Relaxed crystal structures

Ir32In15SiB32 (C2/m), relaxed in r2SCAN:
{"group": "C2/m", "cell": {"a": 15.041, "b": 16.65, "c": 9.572, "beta": 123.21}, "sites": [["Ir", "4i", 0.0171, 0, 0.3222], ["Ir", "4i", 0.2319, 0, 0.1784], ["Ir", "4i", 0.2734, 0, 0.828], ["Ir", "4i", 0.4833, 0, 0.6826], ["Ir", "8j", 0.0176, 0.2504, 0.3218], ["Ir", "8j", 0.1053, 0.3777, 0.9278], ["Ir", "8j", 0.1077, 0.125, 0.9274], ["Ir", "8j", 0.1423, 0.3752, 0.5714], ["Ir", "8j", 0.1435, 0.1248, 0.5729], ["Ir", "8j", 0.232, 0.2502, 0.1771], ["In", "2a", 0, 0, 0], ["In", "4f", 0.25, 0.25, 0.5], ["In", "4g", 0, 0.2495, 0], ["In", "4i", 0.2497, 0, 0.4994], ["In", "8j", 0.1232, 0.3765, 0.2469], ["In", "8j", 0.1248, 0.1252, 0.25], ["Si", "2b", 0, 0.5, 0], ["B", "4h", 0, 0.0629, 0.5], ["B", "4h", 0, 0.1873, 0.5], ["B", "4h", 0, 0.3126, 0.5], ["B", "4h", 0, 0.4387, 0.5], ["B", "8j", 0.1251, 0.1876, 0.7499], ["B", "8j", 0.1253, 0.3129, 0.7518], ["B", "8j", 0.1251, 0.4376, 0.7493], ["B", "8j", 0.1271, 0.0615, 0.7511], ["B", "8j", 0.2482, 0.3131, 0.9986], ["B", "8j", 0.2497, 0.4375, 0.9992]]}

Ir32PdIn15B32 (C2/m), relaxed in r2SCAN:
{"group": "C2/m", "cell": {"a": 15.164, "b": 16.594, "c": 9.584, "beta": 123.64}, "sites": [["Ir", "4i", 0.0147, 0, 0.3194], ["Ir", "4i", 0.2331, 0, 0.1753], ["Ir", "4i", 0.2685, 0, 0.8203], ["Ir", "4i", 0.4819, 0, 0.6773], ["Ir", "8j", 0.0171, 0.2497, 0.3214], ["Ir", "8j", 0.1072, 0.3746, 0.9281], ["Ir", "8j", 0.1091, 0.124, 0.9272], ["Ir", "8j", 0.142, 0.1251, 0.5701], ["Ir", "8j", 0.1425, 0.3751, 0.5723], ["Ir", "8j", 0.2323, 0.2492, 0.1784], ["Pd", "2a", 0, 0, 0], ["In", "2b", 0, 0.5, 0], ["In", "4f", 0.25, 0.25, 0.5], ["In", "4g", 0, 0.2493, 0], ["In", "4i", 0.2492, 0, 0.4982], ["In", "8j", 0.1187, 0.1188, 0.2373], ["In", "8j", 0.1252, 0.3745, 0.2507], ["B", "4h", 0, 0.0618, 0.5], ["B", "4h", 0, 0.1872, 0.5], ["B", "4h", 0, 0.3123, 0.5], ["B", "4h", 0, 0.4373, 0.5], ["B", "8j", 0.1251, 0.3126, 0.7502], ["B", "8j", 0.1247, 0.4378, 0.7499], ["B", "8j", 0.1263, 0.0624, 0.7493], ["B", "8j", 0.1257, 0.1876, 0.7502], ["B", "8j", 0.2491, 0.4378, 0.0015], ["B", "8j", 0.2496, 0.1878, 0.999]]}

ScIr32In15B32 (C2/m), relaxed in r2SCAN:
{"group": "C2/m", "cell": {"a": 15.15, "b": 16.632, "c": 9.592, "beta": 123.5}, "sites": [["Sc", "2a", 0, 0, 0], ["Ir", "4i", 0.0165, 0, 0.3192], ["Ir", "4i", 0.2309, 0, 0.1759], ["Ir", "4i", 0.267, 0, 0.8223], ["Ir", "4i", 0.4828, 0, 0.6782], ["Ir", "8j", 0.0169, 0.2499, 0.3216], ["Ir", "8j", 0.1072, 0.1239, 0.928], ["Ir", "8j", 0.107, 0.3747, 0.9275], ["Ir", "8j", 0.1421, 0.1251, 0.5707], ["Ir", "8j", 0.1422, 0.3751, 0.5719], ["Ir", "8j", 0.2325, 0.2499, 0.1776], ["In", "2b", 0, 0.5, 0], ["In", "4f", 0.25, 0.25, 0.5], ["In", "4g", 0, 0.2494, 0], ["In", "4i", 0.2497, 0, 0.4992], ["In", "8j", 0.1238, 0.1238, 0.2474], ["In", "8j", 0.125, 0.3751, 0.2499], ["B", "4h", 0, 0.0626, 0.5], ["B", "4h", 0, 0.1876, 0.5], ["B", "4h", 0, 0.3126, 0.5], ["B", "4h", 0, 0.4377, 0.5], ["B", "8j", 0.1245, 0.0629, 0.7489], ["B", "8j", 0.1253, 0.1871, 0.7497], ["B", "8j", 0.1251, 0.3124, 0.7501], ["B", "8j", 0.1253, 0.4374, 0.7507], ["B", "8j", 0.2497, 0.3129, 0.9997], ["B", "8j", 0.2497, 0.4369, 0.9992]]}

Ir32PtIn15B32 (C2/m), relaxed in r2SCAN:
{"group": "C2/m", "cell": {"a": 15.175, "b": 16.591, "c": 9.588, "beta": 123.68}, "sites": [["Ir", "4i", 0.0138, 0, 0.3181], ["Ir", "4i", 0.2329, 0, 0.1738], ["Ir", "4i", 0.2689, 0, 0.8197], ["Ir", "4i", 0.4815, 0, 0.6767], ["Ir", "8j", 0.017, 0.2496, 0.3215], ["Ir", "8j", 0.107, 0.3744, 0.9279], ["Ir", "8j", 0.1094, 0.1234, 0.9269], ["Ir", "8j", 0.1419, 0.1252, 0.5697], ["Ir", "8j", 0.1425, 0.3751, 0.5727], ["Ir", "8j", 0.2323, 0.2489, 0.1783], ["Pt", "2a", 0, 0, 0], ["In", "2b", 0, 0.5, 0], ["In", "4f", 0.25, 0.25, 0.5], ["In", "4g", 0, 0.2494, 0], ["In", "4i", 0.2492, 0, 0.4978], ["In", "8j", 0.1191, 0.1192, 0.2381], ["In", "8j", 0.1252, 0.3744, 0.251], ["B", "4h", 0, 0.0613, 0.5], ["B", "4h", 0, 0.1871, 0.5], ["B", "4h", 0, 0.3123, 0.5], ["B", "4h", 0, 0.4372, 0.5], ["B", "8j", 0.1251, 0.3125, 0.7503], ["B", "8j", 0.1247, 0.438, 0.7501], ["B", "8j", 0.126, 0.1876, 0.7505], ["B", "8j", 0.1268, 0.0623, 0.749], ["B", "8j", 0.2494, 0.1878, 0.9984], ["B", "8j", 0.2485, 0.4378, 0.002]]}

Ir32In15AlB32 (C2/m), relaxed in r2SCAN:
{"group": "C2/m", "cell": {"a": 15.098, "b": 16.627, "c": 9.569, "beta": 123.33}, "sites": [["Ir", "4i", 0.0169, 0, 0.3216], ["Ir", "4i", 0.2328, 0, 0.1784], ["Ir", "4i", 0.2707, 0, 0.8247], ["Ir", "4i", 0.4833, 0, 0.6822], ["Ir", "8j", 0.0173, 0.2504, 0.3213], ["Ir", "8j", 0.1063, 0.3767, 0.9286], ["Ir", "8j", 0.1078, 0.1251, 0.928], ["Ir", "8j", 0.142, 0.3752, 0.5708], ["Ir", "8j", 0.1428, 0.125, 0.5719], ["Ir", "8j", 0.2324, 0.2501, 0.1779], ["In", "2a", 0, 0, 0], ["In", "4f", 0.25, 0.25, 0.5], ["In", "4g", 0, 0.2497, 0], ["In", "4i", 0.2496, 0, 0.4994], ["In", "8j", 0.1227, 0.3773, 0.2454], ["In", "8j", 0.1249, 0.125, 0.25], ["Al", "2b", 0, 0.5, 0], ["B", "4h", 0, 0.0627, 0.5], ["B", "4h", 0, 0.1875, 0.5], ["B", "4h", 0, 0.3126, 0.5], ["B", "4h", 0, 0.4383, 0.5], ["B", "8j", 0.1251, 0.1876, 0.7499], ["B", "8j", 0.1252, 0.313, 0.7509], ["B", "8j", 0.1248, 0.4374, 0.7496], ["B", "8j", 0.1262, 0.0621, 0.7506], ["B", "8j", 0.2491, 0.3129, 0.9994], ["B", "8j", 0.2498, 0.4374, 0.0001]]}

Ir32In15B32P (C2/m), relaxed in r2SCAN:
{"group": "C2/m", "cell": {"a": 15.083, "b": 16.667, "c": 9.574, "beta": 123.18}, "sites": [["Ir", "4i", 0.0174, 0, 0.3223], ["Ir", "4i", 0.2321, 0, 0.1796], ["Ir", "4i", 0.2685, 0, 0.8242], ["Ir", "4i", 0.4839, 0, 0.6803], ["Ir", "8j", 0.0174, 0.2503, 0.322], ["Ir", "8j", 0.1077, 0.1252, 0.9288], ["Ir", "8j", 0.1079, 0.3762, 0.9283], ["Ir", "8j", 0.1424, 0.3751, 0.5714], ["Ir", "8j", 0.1429, 0.1251, 0.5726], ["Ir", "8j", 0.2327, 0.2502, 0.1783], ["In", "2a", 0, 0, 0], ["In", "4f", 0.25, 0.25, 0.5], ["In", "4g", 0, 0.2505, 0], ["In", "4i", 0.2502, 0, 0.5011], ["In", "8j", 0.1225, 0.3774, 0.2452], ["In", "8j", 0.125, 0.1252, 0.2507], ["B", "4h", 0, 0.0629, 0.5], ["B", "4h", 0, 0.1876, 0.5], ["B", "4h", 0, 0.3128, 0.5], ["B", "4h", 0, 0.4383, 0.5], ["B", "8j", 0.1248, 0.1876, 0.75], ["B", "8j", 0.1252, 0.3127, 0.7507], ["B", "8j", 0.1255, 0.0621, 0.7504], ["B", "8j", 0.1257, 0.4377, 0.7501], ["B", "8j", 0.2491, 0.3125, 0.999], ["B", "8j", 0.2499, 0.062, 0.0012], ["P", "2b", 0, 0.5, 0]]}
